Relaxed surfaces of NdInNi (P-62m)

Miller indices refer to the conventional cell with roughly a = 7.5 Å, c = 3.9 Å. A slab's termination, or an adsorbate's site, needn't be the most stable one. Unless it was free, the lattice is the bulk crystal's, which may come from another functional.

A (11-21) slab (9 In, 9 Nd and 9 Ni atoms), relaxed in RPBE with the first 14 atoms held:
27
Lattice="8.6323 0 0 -1.5269 8.4962 0 0 0 22.4484" pbc="T T F"
In 6.253 7.477 6.492
Ni 0.815 0.975 6.719
In 3.444 1.596 7.083
In 0.961 3.672 7.083
Nd 4.186 5.005 7.147
Nd 6.74 1.987 7.701
Nd 0.763 6.985 7.701
Ni 7.019 5.06 7.9
Ni 3.739 7.803 7.9
In 1.021 1.221 9.276
Ni 2.789 3.335 9.29
Nd 6.05 7.234 9.766
In 5.396 3.897 9.988
In 2.881 6 9.988
Nd 4.153 0.761 10.354
Nd 0.014 4.223 10.354
Ni 7.099 1.624 10.687
Ni 0.342 7.274 10.687
Ni 4.607 5.509 12.03
In 2.852 3.411 12.256
Nd 0.781 0.934 12.429
In 7.147 6.069 12.797
In 4.709 8.107 12.797
Ni 3.839 0.917 13.039
Ni 0.224 3.94 13.039
Nd 6.012 2.931 13.051
Nd 1.821 6.435 13.051

A (11-21) slab with N added as an adsorbate (9 In, 1 N, 9 Nd and 9 Ni atoms), relaxed in RPBE with the first 14 atoms held:
28
Lattice="8.6323 0 0 -1.5269 8.4962 0 0 0 22.4484" pbc="T T F"
In 6.253 7.477 6.492
Ni 0.815 0.975 6.719
In 3.444 1.596 7.083
In 0.961 3.672 7.083
Nd 4.186 5.005 7.147
Nd 6.74 1.987 7.701
Nd 0.763 6.985 7.701
Ni 7.019 5.06 7.9
Ni 3.739 7.803 7.9
In 1.021 1.221 9.276
Ni 2.789 3.335 9.29
Nd 6.05 7.234 9.766
In 5.396 3.897 9.988
In 2.881 6 9.988
Nd 4.191 0.801 10.334
Nd 0.029 4.233 10.377
Ni 0.37 7.279 10.642
Ni 7.112 1.69 10.697
Ni 4.682 5.543 12.001
N 7.957 2.626 12.24
In 2.897 3.473 12.254
Nd 0.879 0.963 12.531
In 7.208 6.156 12.824
In 4.762 8.122 12.816
Ni 3.951 0.937 13.029
Ni 0.328 4.059 13.076
Nd 1.877 6.52 13.054
Nd 6.003 3.06 13.261

A (11-21) slab with N added as an adsorbate (9 In, 1 N, 9 Nd and 9 Ni atoms), relaxed in RPBE with the first 15 atoms held:
28
Lattice="8.6323 0 0 -1.5269 8.4962 0 0 0 22.4484" pbc="T T F"
Ni 3.853 0.927 6.858
Nd 6.02 2.934 6.889
Ni 0.231 3.956 6.858
Nd 1.823 6.444 6.889
In 7.138 6.09 7.104
In 4.732 8.103 7.104
Nd 0.784 0.938 7.52
In 2.855 3.414 7.672
Ni 4.609 5.512 7.916
Ni 7.105 1.615 9.276
Ni 0.333 7.279 9.276
Nd 4.191 0.739 9.514
Nd -0.014 4.255 9.514
In 5.396 3.897 9.961
In 2.881 6 9.961
Nd 6.059 7.245 10.239
In 1.077 1.275 10.629
Ni 2.871 3.397 10.694
Ni 7.247 4.65 11.951
Ni 3.595 7.914 12.071
Nd 6.723 1.942 12.172
N 6.616 6.303 12.44
Nd 0.383 7.037 12.36
In 1.055 3.717 12.754
In 3.435 1.632 12.863
Nd 4.413 5.226 12.858
Ni 0.803 1.078 13.256
In 5.958 7.912 13.936
